Relaxed surfaces of ZnHfN2 (Pna21)

Miller indices refer to the conventional cell with roughly a = 5.9 Å, b = 6.8 Å, c = 5.4 Å. A slab's termination, or an adsorbate's site, needn't be the most stable one. Unless it was free, the lattice is the bulk crystal's, which may come from another functional.

A (100) slab (8 Hf, 16 N and 8 Zn atoms), relaxed in r2SCAN:
32
Lattice="5.2878 0 0 0 6.7797 0 0 0 25.0703" pbc="T T F"
Hf 2.608 0.911 7.45
N 4.548 0.879 7.58
N 4.675 4.288 7.715
Zn 2.801 4.292 8.013
N 2.028 2.507 8.499
Zn 5.245 2.581 8.452
N 2.037 6.078 8.503
Hf 5.22 5.969 8.573
Hf 2.625 2.445 10.504
N 4.664 2.5 10.579
Zn 2.65 5.914 10.604
N 4.68 5.907 10.579
N 2.039 4.152 11.472
Hf 5.258 4.205 11.545
N 2.032 0.805 11.556
Zn 5.268 0.802 11.558
Hf 2.615 0.815 13.526
Zn 2.624 4.192 13.512
N 4.676 4.195 13.515
N 4.682 0.762 13.598
Zn 0.006 2.524 14.466
N 2.036 2.517 14.491
N 2.02 5.89 14.491
Hf 5.269 5.835 14.567
Hf 2.576 2.58 16.498
N 4.681 2.688 16.567
N 4.672 5.897 16.571
Zn 2.601 5.971 16.618
Zn 0.157 0.902 17.058
N 2.031 0.898 17.355
N 1.904 4.269 17.491
Hf 5.252 4.301 17.621

A (110) slab (12 Hf, 24 N and 12 Zn atoms), relaxed in r2SCAN with the first 16 atoms held:
48
Lattice="5.2878 0 0 0 9.0326 0 0 0 27.7531" pbc="T T F"
N 2.034 1.773 11.98
Zn 5.272 1.793 12.02
Zn 2.628 8.894 12.387
N 4.678 8.913 12.427
N 2.034 5.001 13.114
Zn 5.272 5.039 13.138
Hf 2.616 3.073 13.458
N 4.673 3.099 13.543
N 2.029 8.247 14.26
Hf 5.26 8.328 14.297
Hf 2.616 6.303 14.59
N 4.673 6.384 14.627
N 2.029 2.499 15.344
Hf 5.26 2.525 15.429
Zn 2.628 0.559 15.749
N 4.678 0.597 15.773
N 1.967 6.923 7.584
Zn 0.105 6.733 7.772
N 4.606 5.03 8.056
Zn 2.727 5.276 8.144
N 1.971 1.119 8.688
Hf 2.602 8.252 8.919
Zn 0.08 1.024 8.985
N 4.667 8.221 9.053
N 2.022 4.339 9.807
Hf 5.25 4.376 9.797
Hf 2.605 2.39 10.087
N 4.656 2.426 10.178
N 2.027 7.619 10.867
Hf 5.263 7.602 10.934
Zn 2.633 5.694 11.241
N 4.682 5.687 11.325
N 2.027 5.716 16.485
Zn 5.259 5.723 16.472
Zn 2.632 3.788 16.807
N 4.675 3.821 16.932
Zn 5.243 0.009 17.622
N 2.033 0.016 17.653
Hf 2.587 7.072 17.898
N 4.652 7.07 18.051
N 2.009 3.079 18.813
Hf 5.216 3.221 18.802
N 4.574 1.291 19.088
Hf 2.611 1.175 19.171
N 1.923 6.432 19.718
Zn 2.706 4.646 19.787
Hf 5.228 6.52 19.898
N 4.624 4.661 20.122

A (120) slab (16 Hf, 32 N and 16 Zn atoms), relaxed in r2SCAN:
64
Lattice="5.2878 0 0 0 13.728 0 0 0 24.892" pbc="T T F"
Hf 5.27 0.124 7.529
N 1.924 10.35 7.54
Hf 5.263 10.399 7.489
N 1.895 0.056 7.606
N 2.031 3.461 7.611
N 1.984 6.926 7.587
Zn 0.174 3.482 7.924
Zn 0.103 6.939 7.96
Zn 2.597 1.768 8.394
Hf 2.611 5.16 8.432
N 4.686 12.084 8.417
Hf 2.575 8.621 8.459
N 4.671 8.747 8.463
Zn 2.565 12.117 8.451
N 4.674 1.738 8.558
N 4.682 5.214 8.583
N 2.033 8.626 10.437
Hf 5.275 1.793 10.537
N 2.033 5.213 10.461
Zn 0.001 8.667 10.537
N 2.036 12.007 10.452
Zn 0.001 12.075 10.469
N 2.031 1.723 10.554
Hf 5.278 5.237 10.57
Zn 2.625 3.497 11.436
Zn 2.629 6.934 11.431
Hf 2.618 10.317 11.423
Hf 2.619 13.718 11.439
N 4.679 0.057 11.455
N 4.682 3.509 11.477
N 4.686 6.986 11.483
N 4.675 10.384 11.484
N 2.043 0.045 13.409
N 2.039 3.522 13.415
N 2.035 6.975 13.437
N 2.031 10.375 13.408
Zn 5.273 0.098 13.461
Zn 5.269 3.534 13.456
Hf 5.263 7.041 13.453
Hf 5.262 10.442 13.469
Hf 2.634 1.794 14.322
N 4.675 5.309 14.338
N 4.677 1.818 14.431
Hf 2.631 5.238 14.355
Zn 2.645 8.685 14.423
N 4.68 8.753 14.44
Zn 2.645 12.092 14.355
N 4.677 12.133 14.455
N 2.038 1.817 16.309
N 2.03 5.294 16.334
Zn 5.209 8.642 16.441
N 2.027 12.012 16.429
Hf 5.219 12.139 16.433
Hf 5.255 1.872 16.46
Zn 5.241 5.264 16.498
N 2.042 8.675 16.475
Zn 2.747 0.092 16.932
Zn 2.818 3.55 16.968
N 4.627 0.105 17.305
N 4.675 3.57 17.281
N 4.539 6.976 17.286
Hf 2.626 6.907 17.363
Hf 2.619 10.361 17.403
N 4.568 10.409 17.352

A (210) slab (16 Hf, 32 N and 16 Zn atoms), relaxed in r2SCAN with the first 24 atoms held:
64
Lattice="5.2878 0 0 0 14.8149 0 0 0 25.5826" pbc="T T F"
Hf 2.616 11.573 10.907
N 4.673 11.573 10.996
N 2.034 13.516 11.162
Zn 5.272 13.544 11.196
Zn 2.628 2.631 11.646
N 4.678 2.637 11.691
N 2.034 4.577 11.836
Zn 5.272 4.583 11.88
Zn 2.628 8.485 12.33
N 4.678 8.513 12.365
N 2.029 10.456 12.531
Hf 5.26 10.455 12.62
Hf 2.616 14.31 12.963
N 4.673 14.376 13.022
N 2.029 1.448 13.236
Hf 5.26 1.513 13.295
Hf 2.616 5.368 13.638
N 4.673 5.368 13.727
N 2.034 7.311 13.893
Zn 5.272 7.339 13.928
Zn 2.628 11.241 14.378
N 4.678 11.247 14.422
N 2.034 13.186 14.568
Zn 5.272 13.193 14.612
Hf 2.55 11.893 7.5
N 4.53 12.093 7.62
N 1.908 13.745 7.834
Hf 5.195 13.951 7.798
Hf 2.584 2.871 8.136
N 4.575 2.883 8.323
N 1.991 4.69 8.495
Zn 0.062 4.634 8.81
N 4.667 8.912 9.027
N 2.014 10.814 9.056
Zn 5.23 10.757 9.119
Zn 2.79 8.951 9.268
Zn 2.593 14.637 9.605
N 4.66 14.648 9.577
N 2.009 1.804 9.738
Hf 5.232 1.788 9.921
Hf 2.6 5.664 10.206
N 4.649 5.735 10.249
N 2.018 7.621 10.481
Hf 5.238 7.735 10.511
N 4.644 2.243 15.089
Zn 2.628 2.29 15.224
N 2.037 4.239 15.249
Hf 5.265 4.194 15.375
Hf 2.614 8.124 15.726
N 4.683 8.211 15.749
N 2.015 10.1 15.974
Hf 5.257 10.147 16.059
Zn 0.113 0.951 16.351
Hf 2.553 14.008 16.427
N 4.649 13.924 16.538
N 1.992 1.052 16.57
Zn 2.768 5.267 16.895
N 4.643 5.036 17.048
Zn 0.114 6.781 17.015
N 1.996 6.981 17.203
Zn 2.694 11.147 17.482
N 4.622 11.047 17.778
N 1.883 12.833 18.015
Hf 5.207 12.865 18.161

A (320) slab (24 Hf, 48 N and 24 Zn atoms), relaxed in r2SCAN with the first 64 atoms held:
96
Lattice="5.2878 0 0 0 23.5833 0 0 0 27.1083" pbc="T T F"
Hf 2.616 9.455 10.941
Hf 2.616 15.366 10.932
N 2.034 23.239 10.949
Zn 2.628 3.595 10.987
N 4.678 3.627 11.018
N 2.029 5.576 10.959
Hf 5.26 5.586 11.047
N 4.673 9.527 10.992
N 2.029 11.425 10.986
Hf 5.26 11.498 11.038
N 4.673 15.376 11.02
N 2.034 17.325 10.96
Zn 5.272 17.357 10.991
Zn 2.628 21.285 10.986
N 4.678 21.296 11.029
Zn 5.272 23.251 10.992
Hf 2.616 0.651 12.647
N 4.673 0.661 12.736
N 2.034 2.61 12.676
Zn 5.272 2.642 12.707
Zn 2.628 6.57 12.702
N 4.678 6.581 12.745
N 2.034 8.524 12.665
Zn 5.272 8.536 12.708
Zn 2.628 12.463 12.703
N 4.678 12.495 12.734
N 2.029 14.445 12.674
Hf 2.616 18.323 12.657
N 4.673 18.395 12.708
N 2.029 20.294 12.702
Hf 5.26 14.454 12.763
Hf 5.26 20.366 12.753
Hf 2.616 3.607 14.373
N 4.673 3.68 14.424
N 2.029 5.578 14.418
Hf 2.616 9.519 14.363
N 2.034 11.478 14.392
Zn 5.272 11.51 14.423
Zn 2.628 15.438 14.418
N 2.034 17.392 14.381
Zn 5.272 17.404 14.424
Zn 2.628 21.331 14.419
N 2.029 23.313 14.39
Hf 5.26 5.651 14.469
N 4.673 9.529 14.452
N 4.678 15.449 14.461
N 4.678 21.363 14.45
Hf 5.26 23.322 14.478
Zn 2.628 0.723 16.134
N 2.034 2.677 16.097
Zn 5.272 2.689 16.14
Zn 2.628 6.616 16.135
N 2.029 8.597 16.106
Hf 2.616 12.476 16.088
N 4.673 12.548 16.14
N 2.029 14.447 16.133
Hf 2.616 18.387 16.079
N 2.034 20.346 16.108
Zn 5.272 20.378 16.139
N 4.678 0.734 16.177
N 4.678 6.648 16.166
Hf 5.26 8.607 16.194
Hf 5.26 14.519 16.185
N 4.673 18.397 16.167
Hf 2.564 21.272 7.474
N 4.53 21.313 7.605
N 1.957 23.125 7.663
Zn 0.029 23.042 7.984
Hf 2.596 6.444 9.219
N 2.017 20.319 9.152
Hf 2.557 0.665 9.252
N 4.639 0.811 9.255
N 1.919 2.616 9.322
Hf 5.245 2.748 9.301
N 2.01 8.315 9.346
Hf 5.207 20.262 9.3
N 4.581 6.51 9.353
N 4.68 18.384 9.402
Zn 0.094 8.267 9.64
Zn 2.804 18.536 9.586
Zn 2.774 9.82 17.633
Zn 0.112 11.334 17.597
Zn 2.728 15.635 17.551
N 1.99 11.543 17.705
N 4.636 9.612 17.788
N 4.623 15.506 17.8
N 2.026 17.457 17.825
Hf 2.58 21.437 17.799
N 4.686 21.581 17.803
N 1.904 23.371 17.764
Hf 5.26 23.485 17.916
Hf 5.247 17.421 17.953
Zn 0.119 20.223 19.236
Zn 2.741 18.743 19.323
N 1.983 20.491 19.413
N 4.607 18.529 19.479

A (110) slab (24 Hf, 48 N and 24 Zn atoms), relaxed in r2SCAN:
96
Lattice="5.2878 0 0 0 18.0652 0 0 0 28.8872" pbc="T T F"
N 2.042 16.015 7.603
Zn 0.199 15.731 7.811
N 4.671 14.04 8.066
Zn 2.801 14.36 8.161
N 1.966 1.235 8.717
N 1.995 9.779 8.77
Hf 2.607 17.34 8.928
Zn 0.08 1.059 9.046
Hf 2.564 7.947 9.028
Zn 0.059 9.832 9.077
N 4.676 17.315 9.08
N 4.586 7.966 9.158
N 1.91 4.504 9.708
Hf 5.21 4.516 9.71
N 2.049 13.237 9.783
Hf 5.253 13.34 9.779
Hf 2.605 11.302 10.049
Hf 2.552 2.524 10.079
N 4.663 2.643 10.102
N 4.656 11.322 10.11
N 2.026 16.637 10.846
N 2.023 7.551 10.917
Hf 5.26 16.615 10.925
Hf 5.243 7.528 11.048
Zn 2.627 14.693 11.221
Zn 2.599 5.589 11.297
N 4.685 5.569 11.318
N 4.679 14.682 11.277
N 2.03 1.827 11.951
N 2.031 10.792 11.958
Zn 5.271 10.829 12.028
Zn 5.283 1.788 12.058
Zn 2.619 17.919 12.331
Zn 2.623 8.933 12.416
N 4.684 17.957 12.406
N 4.667 8.883 12.453
N 2.033 4.982 13.121
N 2.037 14.053 13.113
Zn 5.272 14.101 13.105
Zn 5.28 4.966 13.191
Hf 2.613 12.134 13.412
Hf 2.616 3.045 13.479
N 4.668 12.128 13.516
N 4.673 3.072 13.575
N 2.033 8.249 14.275
Hf 5.266 8.328 14.319
N 2.028 17.288 14.253
Hf 5.256 17.353 14.286
Hf 2.622 6.302 14.568
N 4.677 6.381 14.613
Hf 2.612 15.343 14.601
N 4.672 15.408 14.634
N 2.03 11.559 15.312
N 2.024 2.503 15.372
Hf 5.26 11.585 15.408
Hf 5.257 2.496 15.475
Zn 2.636 9.665 15.696
Zn 2.628 0.529 15.782
N 4.68 0.578 15.774
N 4.677 9.649 15.766
N 2.023 5.747 16.434
Zn 5.267 5.698 16.471
N 2.04 14.739 16.481
Zn 5.263 14.777 16.556
Zn 2.639 12.843 16.829
Zn 2.627 3.802 16.859
N 4.675 3.838 16.929
N 4.674 12.803 16.936
Zn 5.243 9.042 17.59
N 2.041 9.062 17.569
N 2.035 18.014 17.61
Zn 5.271 18.003 17.666
Hf 2.599 7.103 17.839
N 4.667 7.08 17.97
Hf 2.616 16.081 17.962
N 4.67 16.059 18.041
N 2.012 3.308 18.777
Hf 5.248 3.329 18.838
N 2.019 11.988 18.785
Hf 5.196 12.106 18.809
Hf 2.609 1.29 19.108
N 4.693 1.394 19.104
Hf 2.566 10.114 19.177
N 4.554 10.127 19.179
N 1.942 6.665 19.729
Zn 2.703 4.798 19.81
Zn 2.724 13.572 19.841
N 2.032 15.381 19.807
Hf 5.208 6.683 19.859
Hf 5.251 15.356 19.96
N 4.639 4.851 20.117
N 4.61 13.396 20.17
Zn 0.157 0.27 20.726
N 2.027 0.591 20.821
Zn 2.843 16.965 21.076
N 4.686 16.681 21.284

A (210) slab (32 Hf, 64 N and 32 Zn atoms), relaxed in r2SCAN:
128
Lattice="5.2878 0 0 0 29.6298 0 0 0 26.258" pbc="T T F"
Hf 2.534 18.249 7.552
N 4.51 18.231 7.619
Hf 2.548 27.68 8.097
N 1.937 20.014 8.165
N 4.496 27.791 8.189
Zn 5.274 19.848 8.434
N 1.967 29.625 8.41
Hf 5.179 0.021 8.709
N 1.952 4.1 8.749
N 4.637 2.14 8.765
Hf 2.558 2.198 8.789
N 2.057 10.285 8.825
Zn 0.052 4.204 8.916
N 4.69 8.283 9.016
Zn 0.189 10.02 9.039
N 1.994 16.909 8.957
N 4.648 14.942 9.079
Hf 5.178 16.829 9.052
Zn 2.801 8.556 9.156
Zn 2.736 14.972 9.158
N 4.637 24.392 9.232
Zn 2.752 24.378 9.444
Zn 5.229 26.219 9.504
N 2.008 26.344 9.475
Hf 2.578 20.886 9.891
N 4.635 20.957 9.937
Zn 5.262 13.408 10.17
Hf 2.603 11.425 10.306
N 2.017 13.482 10.267
N 2.004 22.831 10.422
Hf 5.219 22.922 10.436
N 4.64 5.128 10.503
Hf 2.566 5.199 10.465
N 2.051 7.154 10.51
Hf 5.241 7.24 10.548
N 4.681 11.414 10.472
N 4.863 0.114 10.682
N 2.11 1.923 10.726
Zn 2.837 0.112 10.881
Hf 0.043 2.108 10.863
Zn 2.625 17.678 10.888
N 4.676 17.679 10.886
N 2.044 19.602 11.387
Zn 5.269 19.557 11.407
Hf 2.655 26.634 11.464
N 4.695 26.641 11.567
Hf 2.621 14.299 12.038
N 2.018 10.325 12.055
Hf 5.243 10.305 12.146
N 2.089 28.457 12.093
Zn 2.631 8.317 12.234
N 4.695 8.324 12.238
N 4.654 14.374 12.189
Zn 0.043 28.468 12.163
N 2.036 16.279 12.282
Hf 5.265 16.313 12.298
N 2.014 4.57 12.355
Zn 2.643 23.37 12.44
N 4.689 23.396 12.4
Zn 5.277 4.622 12.539
N 4.643 2.658 12.648
Zn 2.631 2.697 12.656
N 2.048 25.307 12.895
Hf 5.272 25.27 12.98
Hf 2.628 20.183 13.278
N 4.692 20.147 13.363
Zn 5.275 13.126 13.602
N 1.999 13.165 13.61
Zn 2.634 11.201 13.719
Zn 5.287 22.083 13.818
N 4.658 11.254 13.903
N 2.045 22.057 13.858
N 2.051 7.499 14.02
Zn 5.274 7.507 14.024
Hf 2.621 29.14 13.96
N 4.68 29.174 13.976
N 2.01 1.449 14.069
Hf 2.599 5.519 14.112
Zn 2.687 16.985 14.095
Hf 5.265 1.524 14.22
N 4.662 5.499 14.203
N 4.733 16.997 14.166
N 2.051 18.812 14.691
Hf 0.011 18.819 14.794
Zn 2.625 25.896 14.851
N 4.688 25.852 14.871
Hf 2.687 13.715 15.395
Zn 0.193 15.711 15.377
N 2.033 27.775 15.372
Zn 5.269 27.775 15.37
N 4.754 13.9 15.532
N 2.219 15.709 15.576
Hf 2.597 8.583 15.71
N 4.695 8.67 15.748
N 2.037 4.409 15.786
Hf 5.21 10.624 15.793
N 1.996 10.696 15.755
Hf 2.575 22.531 15.822
N 4.648 22.622 15.836
N 4.661 2.342 15.991
Hf 5.247 4.399 15.952
Zn 2.618 2.415 16.088
N 1.992 24.496 16.321
Hf 5.222 24.567 16.367
N 4.652 19.109 16.783
Zn 2.585 19.234 16.754
Zn 0.108 21.075 16.814
N 1.993 21.062 17.026
Zn 0.092 0.852 17.1
Zn 0.157 7.267 17.102
N 2.005 0.881 17.18
Zn 2.833 5.803 17.219
N 2.046 7.54 17.242
Hf 2.534 28.624 17.206
Zn 2.696 11.62 17.342
N 4.638 28.545 17.301
N 4.701 5.538 17.433
N 4.596 11.723 17.509
Hf 5.202 13.625 17.469
N 1.993 13.683 17.493
Hf 2.535 15.802 17.549
N 4.61 15.828 17.848
Zn 2.63 25.605 17.824
N 1.852 17.662 18.069
N 4.581 25.439 18.093
Hf 5.192 17.773 18.161
N 1.866 27.222 18.639
Hf 5.178 27.204 18.706
